Relaxed point defects in BaCdOS (P63mc)

Each is one defect in a periodic cell, named by the atoms that it adds and removes. Nearby atoms may have rearranged, and its site needn't be the most stable one. Unless it was free, the lattice is the bulk crystal's, which may come from another functional.

One interstitial Cd atom (Ba14Cd15O14S14, charge +2), relaxed in r2SCAN:
57
Lattice="2.1076 10.9513 0 -8.4303 7.3009 0 -2.1076 3.6504 12.4232" pbc="T T T"
Ba -2.192 6.188 0.039
Ba 0.131 9.766 0.05
Ba -6.359 13.269 0.036
O -2.133 3.745 0.734
O 0.003 7.303 0.741
O -2.014 10.939 0.735
O -4.275 14.539 0.735
O -8.132 7.464 0.933
O -4.497 7.476 0.932
O -6.322 10.629 0.926
Cd -6.32 8.526 1.756
Cd -2.079 3.581 2.861
Cd 0 7.301 2.878
Cd -2.182 10.972 2.861
Cd -4.166 14.664 2.862
Cd -4.046 7.205 3.073
Cd -6.322 11.16 3.065
Cd -6.486 18.15 3.073
S -2.02 6.006 3.808
S -6.322 6.131 3.798
S -8.383 9.709 3.782
S -4.26 9.714 3.784
S -0.112 9.699 3.8
S -2.108 13.389 3.75
S -6.301 13.507 3.812
Ba -4.221 4.844 6.213
Ba -2.118 8.521 6.231
Ba -4.201 12.181 6.2
Ba -0.027 12.168 6.194
Ba -6.325 8.52 6.263
Ba -8.438 12.167 6.254
Ba -6.335 15.821 6.252
O -2.116 3.632 7
O -4.213 7.275 6.987
O -6.305 10.971 6.987
O -2.118 10.951 6.999
O -8.449 14.605 7.002
O -4.225 14.6 7
O -6.351 18.264 6.988
Cd -2.106 3.627 9.116
Cd -4.205 7.289 9.106
Cd -6.296 10.975 9.107
Cd -2.107 10.956 9.118
Cd -8.45 14.611 9.119
Cd -4.213 14.599 9.116
Cd -6.336 18.265 9.106
S -6.3 8.523 9.997
S -2.125 8.545 10.046
S -8.426 12.169 10.03
S -6.335 15.841 10.015
S -2.11 15.798 10.024
S -0.016 12.145 10.057
S -4.181 12.173 10.052
Ba -2.253 6.172 12.209
Ba -8.42 9.569 12.205
Ba -6.171 13.477 12.209
Ba -4.212 17.042 12.387

One interstitial Cd atom (Ba14Cd15O14S14, charge +1, atomic moments summing to 0.6 μB), relaxed in r2SCAN:
57
Lattice="2.1076 10.9513 0 -8.4303 7.3009 0 -2.1076 3.6504 12.4232" pbc="T T T"
Ba -2.185 6.179 0.038
Ba -6.364 13.274 0.039
Ba 0.122 9.755 0.052
O -2.144 3.743 0.748
O -0.002 7.299 0.75
O -2.011 10.941 0.747
O -4.274 14.528 0.748
O -8.193 7.433 0.858
O -4.446 7.443 0.862
O -6.322 10.681 0.86
Cd -6.323 8.519 1.741
Cd -2.107 3.631 2.889
Cd -0.002 7.298 2.892
Cd -2.123 10.974 2.887
Cd -4.196 14.618 2.888
Cd -4.117 7.261 3.053
Cd -6.32 11.062 3.052
Cd -6.406 18.2 3.053
S -2.065 6.061 3.809
S -0.038 9.707 3.796
S -6.331 13.437 3.804
S -2.112 13.392 3.769
S -8.479 9.764 3.855
S -4.16 9.773 3.867
S -4.21 16.982 3.856
Ba -4.218 4.852 6.21
Ba -6.324 8.523 6.212
Ba -2.109 8.528 6.225
Ba -8.44 12.169 6.244
Ba -4.204 12.183 6.202
Ba -0.019 12.172 6.195
Ba -6.33 15.818 6.227
O -2.117 3.635 7.005
O -4.216 7.288 6.984
O -6.31 10.962 6.988
O -2.115 10.957 7.002
O -8.441 14.607 7.002
O -4.223 14.608 7.003
O -6.337 18.263 6.982
Cd -2.107 3.631 9.121
Cd -4.209 7.29 9.102
Cd -6.301 10.967 9.108
Cd -2.105 10.957 9.119
Cd -8.446 14.61 9.12
Cd -4.217 14.601 9.116
Cd -6.331 18.265 9.101
S -6.299 8.518 9.996
S -2.124 8.542 10.032
S -0.012 12.147 10.043
S -8.425 12.169 10.015
S -4.184 12.171 10.037
S -6.331 15.845 10.01
S -2.116 15.801 10.019
Ba -2.254 6.171 12.227
Ba -8.427 9.568 12.223
Ba -6.176 13.471 12.223
Ba -4.215 17.038 12.408

O in place of one Ba atom (Ba13Cd14O15S14, charge -2), loosely relaxed in r2SCAN:
56
Lattice="2.1076 10.9513 0 -8.4303 7.3009 0 -2.1076 3.6504 12.4232" pbc="T T T"
O -2.42 3.818 0.723
O -4.228 14.665 0.704
O -6.294 17.903 0.738
O -4.153 7.326 0.778
O -0.037 7.31 0.772
O -2.101 10.911 0.765
O -5.898 11.208 0.84
Cd -2.275 3.632 2.774
Cd -4.282 14.683 2.827
Cd -6.404 18.104 2.788
Cd -4.157 7.285 2.896
Cd -0.029 7.261 2.889
Cd -2.132 10.919 2.883
Cd -6.247 10.987 2.854
O -0.913 1.904 3.425
S -6.326 6.162 3.822
S -0.055 9.671 3.831
S -2.234 13.373 3.773
S -6.328 13.456 3.843
S -2.081 6.004 3.854
S -4.165 9.684 3.877
S -8.056 9.944 4.237
Ba 0.062 12.227 6.021
Ba -4.203 4.838 6.141
Ba -4.21 12.187 6.135
Ba -6.324 15.858 6.147
Ba -2.084 8.552 6.207
Ba -6.213 8.443 6.345
Ba -8.437 12.266 6.365
O -6.294 10.94 6.912
O -2.055 11.027 6.886
O -4.236 14.62 6.918
O -6.328 18.276 6.944
O -2.122 3.652 6.982
O -4.087 7.208 7.023
O -8.406 14.716 7.015
Cd -2.059 11.005 9.012
Cd -4.21 14.637 9.043
Cd -2.125 3.695 9.124
Cd -6.292 10.955 9.05
Cd -6.348 18.269 9.07
Cd -4.096 7.233 9.165
Cd -8.46 14.641 9.152
S -6.284 8.5 9.879
S -2.088 8.616 9.94
S -8.384 12.174 9.89
S -4.192 12.189 9.886
S -6.318 15.842 9.948
S 0.021 12.202 9.959
S -2.136 15.785 9.983
Ba -4.189 9.72 12.299
Ba -8.374 9.796 12.311
Ba -6.325 13.373 12.315
Ba -2.104 13.401 12.328
Ba -4.244 17.002 12.357
Ba -8.463 17.08 12.353

O in place of one Ba atom (Ba13Cd14O15S14, charge -4), relaxed in r2SCAN:
56
Lattice="2.1076 10.9513 0 -8.4303 7.3009 0 -2.1076 3.6504 12.4232" pbc="T T T"
Ba -6.464 13.226 0.01
Ba -4.129 9.534 0.079
Ba -1.901 5.733 0.189
Ba -6.362 6.188 0.233
Ba 0.165 9.821 0.161
Ba -2.499 13.144 0.211
O -8.362 7.671 0.36
Cd -0.36 2.362 0.58
O -0.011 7.395 0.841
O -2.032 10.723 0.845
O -4.448 14.705 0.846
O -2.458 3.254 0.86
O -4.065 7.092 0.898
O 0.196 4.323 1.135
O -5.128 11.453 1.17
Cd -6.626 11.063 2.648
Cd -1.986 3.509 2.941
Cd -4.173 7.139 3.035
Cd -0.017 7.275 2.962
Cd -2.181 10.75 2.982
Cd -4.341 14.535 2.97
S -2.176 13.266 3.816
S -2.065 5.929 3.931
S -4.236 9.552 3.929
S -0.079 9.635 3.935
S -4.153 16.903 3.902
S -8.386 9.728 3.991
S -6.395 13.372 4.005
Ba -6.35 8.398 6.081
Ba -4.242 12.056 6.129
Ba 0.022 12.109 6.11
Ba -4.239 4.748 6.219
Ba -6.355 15.788 6.166
Ba -2.136 8.442 6.253
Ba -8.407 12.05 6.287
O -4.274 7.176 7.043
O -6.273 10.793 7.049
O -2.099 10.926 6.997
O -8.434 14.527 7.023
O -4.27 14.48 6.995
O -2.119 3.56 7.093
O -6.344 18.212 7.064
Cd -2.069 10.944 9.128
Cd -4.243 14.483 9.127
Cd -2.114 3.636 9.248
Cd -4.288 7.193 9.184
Cd -6.249 10.804 9.179
Cd -8.462 14.501 9.16
Cd -6.313 18.227 9.189
S -2.147 8.474 9.899
S -8.34 12.083 9.998
S -6.347 15.74 9.984
S -2.192 15.725 10.024
S -4.174 12.075 10.08
S 0.016 12.125 10.094
S -6.336 8.425 10.191

O in place of one Ba atom (Ba13Cd14O15S14, charge -1, atomic moments summing to 0.8 μB), loosely relaxed in r2SCAN:
56
Lattice="2.1076 10.9513 0 -8.4303 7.3009 0 -2.1076 3.6504 12.4232" pbc="T T T"
O -2.4 3.797 0.739
O -4.21 14.671 0.718
O -4.142 7.303 0.772
O -0.033 7.33 0.767
O -2.113 10.908 0.751
O -5.9 11.206 0.798
O -6.296 17.907 0.76
Cd -2.383 3.692 2.794
Cd -6.154 11.037 2.825
Cd -4.282 14.677 2.836
Cd -6.408 17.994 2.808
Cd -4.16 7.293 2.888
Cd -0.04 7.262 2.88
Cd -2.149 10.909 2.866
O -0.852 1.95 3.374
S -6.318 6.151 3.835
S -0.062 9.681 3.843
S -2.229 13.362 3.788
S -6.342 13.456 3.847
S -2.088 6.01 3.871
S -4.168 9.681 3.893
S -8.051 9.949 4.182
Ba 0.042 12.219 6.058
Ba -4.206 4.837 6.188
Ba -2.088 8.56 6.237
Ba -4.214 12.18 6.168
Ba -6.333 15.854 6.184
Ba -6.201 8.437 6.348
Ba -8.436 12.28 6.377
O -6.314 10.925 6.901
O -2.054 11.032 6.902
O -4.243 14.615 6.921
O -6.323 18.29 6.925
O -2.104 3.651 6.969
O -4.105 7.222 7.037
O -8.418 14.705 7.028
Cd -6.293 10.944 9.045
Cd -2.056 11.012 9.029
Cd -4.212 14.632 9.047
Cd -2.117 3.693 9.116
Cd -6.341 18.279 9.055
Cd -4.096 7.235 9.184
Cd -8.463 14.638 9.171
S -6.283 8.5 9.89
S -2.09 8.619 9.938
S -8.382 12.164 9.877
S -4.198 12.183 9.884
S -6.315 15.853 9.927
S 0.031 12.207 9.953
S -2.131 15.782 9.971
Ba -4.164 9.722 12.286
Ba -8.37 9.802 12.296
Ba -6.34 13.356 12.286
Ba -2.112 13.414 12.3
Ba -4.257 16.982 12.33
Ba -8.452 17.089 12.335

O in place of one Ba atom (Ba13Cd14O15S14, charge -3, atomic moments summing to 0.9 μB), loosely relaxed in r2SCAN:
56
Lattice="2.1076 10.9513 0 -8.4303 7.3009 0 -2.1076 3.6504 12.4232" pbc="T T T"
Ba -4.126 9.499 -0.001
Ba 0.091 9.808 0.145
Ba -2.263 13.248 0.096
Ba -1.887 5.773 0.167
Ba -6.346 6.142 0.206
O -8.391 7.541 0.42
Cd -0.296 2.236 0.67
O -2.125 10.822 0.842
O -4.306 14.605 0.829
O -2.253 3.329 0.934
O -4.043 7.092 0.859
O 0.003 7.368 0.857
O 0.468 4.186 1.035
O -5.62 11.16 1.008
Cd -6.627 10.983 2.883
Cd -4.184 7.175 2.999
Cd 0.004 7.309 2.988
Cd -2.177 10.771 2.987
Cd -4.272 14.555 2.962
Cd -2.106 3.492 3.073
S -2.065 5.963 3.892
S -4.288 9.614 3.869
S -0.091 9.664 3.915
S -2.181 13.254 3.858
S -6.358 13.363 3.941
S -4.152 16.922 3.852
S -8.474 9.687 4.013
Ba -6.365 8.395 6.103
Ba -4.255 4.768 6.242
Ba -4.256 12.077 6.179
Ba 0.002 12.099 6.194
Ba -6.359 15.808 6.153
Ba -2.146 8.458 6.266
Ba -8.432 12.082 6.336
O -4.278 7.197 7.027
O -6.298 10.801 7.029
O -2.13 10.923 7
O -4.288 14.509 6.998
O -8.437 14.567 7.029
O -2.138 3.573 7.097
O -6.343 18.204 7.074
Cd -2.078 10.93 9.132
Cd -4.251 14.519 9.128
Cd -4.259 7.222 9.163
Cd -6.27 10.817 9.158
Cd -8.459 14.524 9.168
Cd -6.304 18.219 9.195
Cd -2.124 3.654 9.252
S -2.141 8.488 9.926
S -8.353 12.091 9.997
S -6.343 15.752 10.034
S -2.192 15.756 10.034
S -4.179 12.088 10.05
S 0.013 12.138 10.068
S -6.317 8.442 10.172
Ba -8.513 16.968 12.382

O in place of one Ba atom (Ba13Cd14O15S14, charge +1, atomic moments summing to 0.9 μB), loosely relaxed in r2SCAN:
56
Lattice="2.1076 10.9513 0 -8.4303 7.3009 0 -2.1076 3.6504 12.4232" pbc="T T T"
Ba 0.02 9.889 0.022
O -8.046 9.406 0.613
O -4.135 7.26 0.711
O 0.069 7.436 0.711
O -2.159 10.923 0.74
O -4.269 14.616 0.689
O -2.243 3.758 0.848
O -8.064 8.04 0.908
O -6.843 10 0.961
Cd -4.148 7.247 2.845
Cd -0.047 7.327 2.845
Cd -4.182 14.577 2.822
Cd -2.08 3.667 2.921
Cd -2.151 11.028 2.874
Cd -6.457 10.795 3.172
Cd -6.267 18.426 3.155
S 0.04 9.811 3.644
S -6.348 13.292 3.585
S -6.333 6.093 3.691
S -4.246 9.71 3.708
S -2.128 13.405 3.829
S -2.076 6.128 3.857
S -8.541 9.782 4.097
Ba -2.127 8.543 6.244
Ba -4.235 12.206 6.183
Ba -6.358 15.828 6.161
Ba -4.23 4.873 6.256
Ba -8.461 12.19 6.347
Ba -0.042 12.187 6.331
Ba -6.307 8.486 6.365
O -6.302 10.951 6.981
O -2.173 10.984 7.015
O -4.277 14.63 6.987
O -8.437 14.654 7.005
O -6.354 18.217 7.03
O -2.146 3.664 7.068
O -4.176 7.288 7.063
Cd -6.282 10.969 9.121
Cd -8.456 14.604 9.147
Cd -4.248 14.639 9.122
Cd -2.116 3.713 9.207
Cd -4.118 7.266 9.212
Cd -2.125 10.987 9.151
Cd -6.347 18.228 9.169
S -6.311 8.518 10.004
S -2.068 8.578 10.026
S -8.378 12.163 9.991
S -2.149 15.795 10.045
S -4.213 12.222 10.086
S -0.004 12.19 10.104
S -6.36 15.811 10.105
Ba -4.105 9.699 12.328
Ba -8.33 9.755 12.342
Ba -6.328 13.297 12.366
Ba -8.484 17.039 12.411
Ba -4.172 17.049 12.354

O in place of one Cd atom (Ba14Cd13O15S14, charge +2), loosely relaxed in r2SCAN:
56
Lattice="2.1076 10.9513 0 -8.4303 7.3009 0 -2.1076 3.6504 12.4232" pbc="T T T"
Ba -6.262 6.048 0.014
Ba -0.054 9.696 0.002
Ba 0.008 2.457 0.084
O -2.075 3.64 0.8
O -4.23 7.29 0.794
O 0.006 7.325 0.796
O -6.333 10.94 0.797
O -2.074 10.942 0.799
O -4.211 14.625 0.795
O -6.334 18.129 1.451
O -6.339 18.111 2.772
Cd -2.116 3.655 2.927
Cd -4.218 7.341 2.916
Cd 0.04 7.28 2.916
Cd -6.283 10.945 2.925
Cd -2.113 11.028 2.917
Cd -4.264 14.575 2.918
S -6.465 6.152 3.708
S 0.195 9.844 3.659
S -2.107 6.106 3.807
S -8.43 9.704 3.755
S -4.152 9.752 3.84
S -2.132 13.442 3.839
S -6.336 13.36 3.856
Ba -4.218 4.877 6.221
Ba -6.36 8.52 6.243
Ba -8.434 12.165 6.223
Ba 0.004 12.172 6.218
Ba -2.148 8.504 6.262
Ba -4.22 12.171 6.278
Ba -6.331 15.835 6.277
O -2.143 3.662 7.002
O -4.238 7.307 7.04
O -6.348 10.948 7.032
O -2.09 10.936 7.015
O -8.449 14.572 7.008
O -4.207 14.63 7.014
O -6.349 18.265 7.057
Cd -2.114 3.651 9.132
Cd -2.082 10.935 9.148
Cd -4.193 14.618 9.148
Cd -4.224 7.29 9.178
Cd -6.336 10.955 9.164
Cd -8.436 14.58 9.151
Cd -6.334 18.261 9.184
S -4.197 12.172 10.039
S -6.324 15.809 10.036
S -6.329 8.526 10.09
S -2.104 8.497 10.073
S -8.458 12.154 10.096
S -0.006 12.199 10.104
S -2.082 15.81 10.11
Ba -4.208 9.73 12.417
Ba -6.317 13.395 12.399
Ba -8.423 17.03 12.392
Ba -4.208 17.036 12.411

O in place of one Cd atom (Ba14Cd13O15S14, charge -2), relaxed in r2SCAN:
56
Lattice="2.1076 10.9513 0 -8.4303 7.3009 0 -2.1076 3.6504 12.4232" pbc="T T T"
Ba -2.1 6.085 0.044
Ba -2.101 13.369 0.046
Ba -4.226 9.743 0.055
Ba -6.3 13.391 0.065
Ba -0.017 2.454 0.226
Ba -6.295 6.087 0.249
Ba 0.003 9.713 0.241
O -2.172 3.689 0.883
O 0.007 7.224 0.88
O -4.138 7.341 0.877
O -6.294 10.976 0.862
O -2.146 10.967 0.857
O -4.192 14.553 0.87
O -6.317 18.256 1.09
Cd -2.101 3.657 3.028
Cd -4.195 7.278 3.021
Cd -0.021 7.31 3.026
Cd -2.095 10.917 3.003
Cd -6.383 10.965 3.008
Cd -4.166 14.613 3.014
S -6.206 6.023 3.886
S -2.1 6.074 3.946
S -4.246 9.75 3.857
S -0.075 9.693 3.874
S -8.452 9.847 3.912
S -2.096 13.348 3.91
S -6.303 13.398 3.875
Ba -6.365 8.489 6.097
Ba -6.331 15.863 6.101
Ba -2.114 8.537 6.238
Ba -4.227 12.159 6.247
Ba 0.031 12.168 6.204
Ba -4.226 4.857 6.33
Ba -8.446 12.147 6.336
O -4.257 7.332 7.024
O -6.304 10.895 7.03
O -2.106 10.972 7.036
O -4.283 14.589 7.027
O -8.416 14.65 7.015
O -6.306 18.242 7.037
O -2.113 3.613 7.158
Cd -8.416 14.629 9.144
Cd -4.263 7.336 9.153
Cd -6.296 10.934 9.161
Cd -2.083 10.936 9.168
Cd -4.252 14.601 9.157
Cd -6.308 18.246 9.16
Cd -2.109 3.633 9.325
S -8.356 12.213 10.013
S -2.183 15.862 10.017
S -6.344 8.536 10.138
S -2.12 8.496 10.086
S 0.015 12.085 10.07
S -4.188 12.166 10.087
S -6.326 15.825 10.105
O -2.094 3.661 11.996

O in place of one Cd atom (Ba14Cd13O15S14, charge -4), relaxed in r2SCAN:
56
Lattice="2.1076 10.9513 0 -8.4303 7.3009 0 -2.1076 3.6504 12.4232" pbc="T T T"
Ba -2.116 13.432 0.04
Ba -2.086 6.073 0.061
Ba -4.145 9.727 0.083
Ba -6.345 13.344 0.087
Ba -6.54 6.233 0.238
Ba 0.001 2.146 0.329
Ba 0.294 9.871 0.407
O -2.144 3.664 0.905
O -4.156 7.311 0.876
O 0.004 7.254 0.911
O -6.272 10.901 0.863
O -2.069 11.029 0.866
O -4.259 14.585 0.862
O -6.212 18.254 1.575
Cd -2.091 3.663 3.039
Cd -4.228 7.233 3.004
Cd -0.055 7.316 3.047
Cd -6.422 10.926 2.991
Cd -2.071 10.943 2.998
Cd -4.184 14.66 2.986
S -4.247 9.742 3.817
S -6.309 13.394 3.852
S -2.095 13.364 3.929
S -2.114 6.075 3.997
S -0.145 9.667 3.983
S -6.107 5.956 4.063
S -8.472 9.955 4.079
Ba -6.364 8.498 6.058
Ba -6.336 15.854 6.062
Ba -4.221 12.151 6.175
Ba -2.142 8.532 6.267
Ba 0.04 12.151 6.263
Ba -4.256 4.844 6.468
Ba -8.419 12.179 6.452
O -4.289 7.351 7.01
O -6.256 10.893 7.008
O -2.128 10.979 7.011
O -4.347 14.533 7.018
O -8.423 14.705 7.028
O -6.268 18.217 7.017
O -2.092 3.602 7.214
Cd -4.363 7.393 9.154
Cd -2.08 10.88 9.157
Cd -6.182 10.983 9.151
Cd -4.358 14.546 9.165
Cd -8.419 14.7 9.175
Cd -6.239 18.195 9.155
Cd -2.13 3.617 9.323
S -2.433 15.972 9.915
S -8.135 12.331 9.961
S -8.382 19.142 10.017
S -2.181 8.456 10.066
S -6.381 8.618 10.144
S -4.101 12.153 10.121
S -6.34 15.823 10.17
O -2.161 3.684 11.361

O in place of one Cd atom (Ba14Cd13O15S14, charge +1, atomic moments summing to 0.8 μB), loosely relaxed in r2SCAN:
56
Lattice="2.1076 10.9513 0 -8.4303 7.3009 0 -2.1076 3.6504 12.4232" pbc="T T T"
Ba -6.371 6.073 0.206
Ba -0.024 2.397 0.252
O 0.011 7.267 0.723
O -2.13 10.943 0.728
O -2.086 3.666 0.834
O -4.246 7.288 0.797
O -6.345 10.937 0.837
O -4.183 14.61 0.82
O 1.734 10.704 1.342
O -6.789 17.977 2.746
Cd 0.114 7.158 2.828
Cd -2.182 11.088 2.833
Cd -4.185 7.321 2.937
Cd -2.044 3.734 2.977
Cd -6.294 10.988 2.981
Cd -4.125 14.648 2.962
S 0.266 9.878 3.397
S -2.023 6.198 3.839
S -4.121 9.78 3.829
S -2.032 13.404 3.848
S -6.196 6.069 3.859
S -8.4 9.871 3.852
S -6.236 13.433 3.856
Ba -6.344 8.514 6.146
Ba -4.209 4.889 6.241
Ba -8.403 12.193 6.227
Ba 0.052 12.211 6.196
Ba -6.273 15.845 6.219
Ba -2.152 8.501 6.319
Ba -4.191 12.16 6.302
O -2.093 3.668 7.023
O -6.328 10.931 7.024
O -2.037 10.949 7.007
O -8.409 14.643 7.011
O -4.199 14.619 7.03
O -6.316 18.266 7.026
O -4.245 7.318 7.069
Cd -2.103 3.66 9.147
Cd -6.401 10.908 9.15
Cd -2.059 10.916 9.14
Cd -8.433 14.581 9.147
Cd -4.248 7.312 9.196
Cd -4.208 14.62 9.156
Cd -6.326 18.262 9.151
S -4.238 12.135 9.964
S -6.322 15.817 10.048
S -6.362 8.518 10.135
S -2.102 8.488 10.089
S -8.468 12.16 10.139
S 0.009 12.192 10.105
S -2.086 15.822 10.113
Ba -2.29 13.268 12.246
Ba -4.244 9.715 12.403
Ba -6.371 13.37 12.406
Ba -8.385 17.006 12.401
Ba -4.196 17.056 12.408

O in place of one Cd atom (Ba14Cd13O15S14, charge -1, atomic moments summing to 0.8 μB), loosely relaxed in r2SCAN:
56
Lattice="2.1076 10.9513 0 -8.4303 7.3009 0 -2.1076 3.6504 12.4232" pbc="T T T"
Ba -2.094 6.069 0.049
Ba 0.017 2.566 0.118
Ba -4.245 9.742 0.051
Ba -6.286 13.416 0.08
Ba -2.094 13.362 0.065
Ba -6.193 6.063 0.163
Ba -0.133 9.643 0.287
O -2.127 3.663 0.857
O 0.001 7.2 0.896
O -4.137 7.332 0.867
O -6.3 10.995 0.854
O -2.194 10.964 0.874
O -4.169 14.602 0.855
O -6.35 18.25 1.159
Cd -2.085 3.642 3.007
Cd -4.206 7.284 3.015
Cd -0.022 7.283 3.046
Cd -2.135 10.91 3.022
Cd -6.383 10.962 3.002
Cd -4.168 14.639 3.004
S -6.261 6.064 3.844
S -2.119 6.059 3.922
S -4.269 9.739 3.872
S -0.094 9.678 3.854
S -8.444 9.788 3.856
S -6.287 13.398 3.859
S -2.102 13.358 3.867
Ba -6.366 8.494 6.137
Ba 0.028 12.146 6.145
Ba -6.327 15.865 6.119
Ba -4.229 4.863 6.277
Ba -2.111 8.533 6.256
Ba -8.426 12.148 6.281
Ba -4.216 12.17 6.253
O -4.257 7.315 7.049
O -6.298 10.914 7.048
O -8.409 14.629 7.022
O -4.263 14.603 7.047
O -2.11 3.61 7.076
O -2.094 10.977 7.062
O -6.331 18.249 7.058
Cd -8.395 14.62 9.148
Cd -2.102 3.628 9.215
Cd -4.233 7.316 9.172
Cd -6.292 10.946 9.173
Cd -2.067 10.977 9.188
Cd -4.223 14.613 9.174
Cd -6.32 18.257 9.177
S -8.391 12.19 10.049
S -6.327 8.53 10.127
S -2.096 8.519 10.084
S -4.186 12.178 10.111
S 0.027 12.153 10.137
S -6.312 15.831 10.111
S -2.116 15.833 10.078
O -0.085 14.563 12.148

O in place of one Cd atom (Ba14Cd13O15S14, charge -3, atomic moments summing to 0.8 μB), loosely relaxed in r2SCAN:
56
Lattice="2.1076 10.9513 0 -8.4303 7.3009 0 -2.1076 3.6504 12.4232" pbc="T T T"
Ba -2.115 13.408 0.046
Ba -2.094 6.077 0.069
Ba -4.19 9.735 0.082
Ba -6.329 13.365 0.086
Ba -0.014 2.322 0.177
Ba -6.414 6.156 0.201
Ba 0.127 9.792 0.29
O -2.151 3.667 0.892
O 0.003 7.244 0.905
O -4.156 7.32 0.879
O -6.299 10.928 0.866
O -2.112 11.007 0.869
O -4.232 14.578 0.871
O -6.273 18.287 1.39
Cd -2.082 3.647 3.029
Cd -4.209 7.244 3.014
Cd -0.039 7.313 3.046
Cd -6.427 10.935 3
Cd -2.081 10.939 3.007
Cd -4.167 14.635 3.005
S -4.251 9.742 3.825
S -0.091 9.694 3.917
S -6.306 13.39 3.859
S -2.086 13.362 3.934
S -6.171 5.998 3.975
S -2.105 6.064 3.98
S -8.471 9.883 4.029
Ba -6.36 8.498 6.091
Ba -6.33 15.855 6.084
Ba -2.126 8.536 6.236
Ba -4.228 12.157 6.203
Ba 0.033 12.173 6.306
Ba -4.227 4.844 6.435
Ba -8.45 12.157 6.44
O -4.265 7.345 7.015
O -6.277 10.901 7.026
O -2.132 10.967 7.024
O -4.311 14.557 7.03
O -8.423 14.687 7.022
O -6.276 18.221 7.028
O -2.106 3.61 7.298
Cd -4.316 7.375 9.151
Cd -2.093 10.891 9.163
Cd -6.218 10.974 9.163
Cd -4.309 14.566 9.169
Cd -8.409 14.689 9.158
Cd -6.257 18.202 9.157
Cd -2.115 3.62 9.456
S -8.215 12.3 9.974
S -2.335 15.938 9.965
S -8.395 19.214 10.022
S -2.154 8.468 10.089
S -6.362 8.587 10.139
S -4.129 12.161 10.13
S -6.326 15.821 10.152
O -2.129 3.65 11.606

S in place of one Ba atom (Ba13Cd14O14S15, charge +2), loosely relaxed in r2SCAN:
56
Lattice="2.1076 10.9513 0 -8.4303 7.3009 0 -2.1076 3.6504 12.4232" pbc="T T T"
S -0.017 2.441 0.321
O -4.228 14.622 0.646
O -4.176 7.216 0.695
O 0.02 7.396 0.703
O -2.223 10.94 0.706
O -0.022 0.985 0.914
O -1.27 3.163 0.925
O -7.191 10.459 0.926
Cd -4.215 7.241 2.842
Cd 0.006 7.349 2.849
Cd -2.175 10.961 2.85
Cd -4.237 14.62 2.788
Cd -1.946 3.555 3.122
Cd -6.516 10.849 3.114
Cd -6.352 18.469 3.099
S -6.41 6.12 3.631
S -4.303 9.709 3.647
S -6.339 13.328 3.621
S -2.079 13.429 3.627
S -2.079 6.033 3.667
S 0.001 9.806 3.663
S -8.447 9.736 4.263
Ba -4.253 4.843 6.233
Ba -2.128 8.528 6.209
Ba -4.244 12.173 6.151
Ba -6.35 15.825 6.194
Ba -6.299 8.482 6.408
Ba -8.442 12.194 6.431
Ba -0.035 12.153 6.424
O -4.158 7.247 7.036
O -2.2 10.948 7.019
O -6.275 10.95 7.04
O -4.279 14.578 6.995
O -8.45 14.678 7.034
O -2.165 3.668 7.059
O -6.331 18.204 7.089
Cd -4.269 14.577 9.13
Cd -2.154 3.723 9.203
Cd -4.13 7.245 9.179
Cd -6.275 10.951 9.177
Cd -2.179 10.958 9.156
Cd -8.483 14.627 9.176
Cd -6.329 18.215 9.222
S -8.405 12.162 10.006
S -6.287 8.495 10.091
S -2.115 8.563 10.077
S -0.03 12.186 10.084
S -2.189 15.791 10.063
S -4.228 12.182 10.179
S -6.353 15.791 10.156
Ba -8.444 9.794 12.347
Ba -4.116 9.693 12.411
Ba -6.429 13.309 12.411
Ba -2.149 13.503 12.407
Ba -8.487 17.017 12.388
Ba -4.181 17.015 12.39

S in place of one Ba atom (Ba13Cd14O14S15, charge -2), loosely relaxed in r2SCAN:
56
Lattice="2.1076 10.9513 0 -8.4303 7.3009 0 -2.1076 3.6504 12.4232" pbc="T T T"
Ba -4.383 9.76 0.01
Ba -2.007 13.32 0.001
Ba -6.339 13.517 0.03
S -8.38 7.891 0.687
O -4.139 7.326 0.799
O -0.078 7.356 0.821
O -2.185 10.887 0.818
O -4.109 14.582 0.763
O -2.445 3.881 0.929
O -6.108 11.241 0.889
O -6.297 17.123 1.013
Cd -2.025 3.69 2.941
Cd -4.153 7.33 2.918
Cd -0.004 7.432 2.934
Cd -6.449 11.005 2.913
Cd -2.162 11.002 2.934
Cd -4.198 14.675 2.88
Cd -6.305 18.393 3.147
S -4.256 9.766 3.848
S -6.335 13.499 3.843
S -6.287 6.152 3.873
S -2.07 6.169 3.931
S -0.024 9.853 3.895
S -2.111 13.43 3.871
S -8.441 9.878 4.071
Ba -4.232 12.232 6.133
Ba -4.222 4.912 6.232
Ba -6.289 8.554 6.24
Ba -2.117 8.593 6.226
Ba -6.349 15.881 6.182
Ba -8.43 12.258 6.303
Ba -0.013 12.267 6.277
O -6.294 10.988 6.945
O -4.263 14.649 6.94
O -4.187 7.335 7.01
O -2.139 11.045 6.962
O -8.439 14.712 7.025
O -6.322 18.309 6.978
O -2.117 3.743 7.053
Cd -4.123 7.292 9.147
Cd -6.289 10.971 9.071
Cd -2.12 11.007 9.09
Cd -4.282 14.648 9.068
Cd -6.318 18.265 9.107
Cd -2.107 3.774 9.206
Cd -8.463 14.657 9.168
S -6.278 8.519 9.919
S -8.348 12.201 9.907
S 0.013 12.229 9.935
S -2.187 15.825 9.927
S -2.098 8.619 9.984
S -4.233 12.22 9.962
S -6.344 15.869 10.028
Ba -8.227 9.675 12.293
Ba -2.254 13.377 12.288
Ba -4.165 9.708 12.367
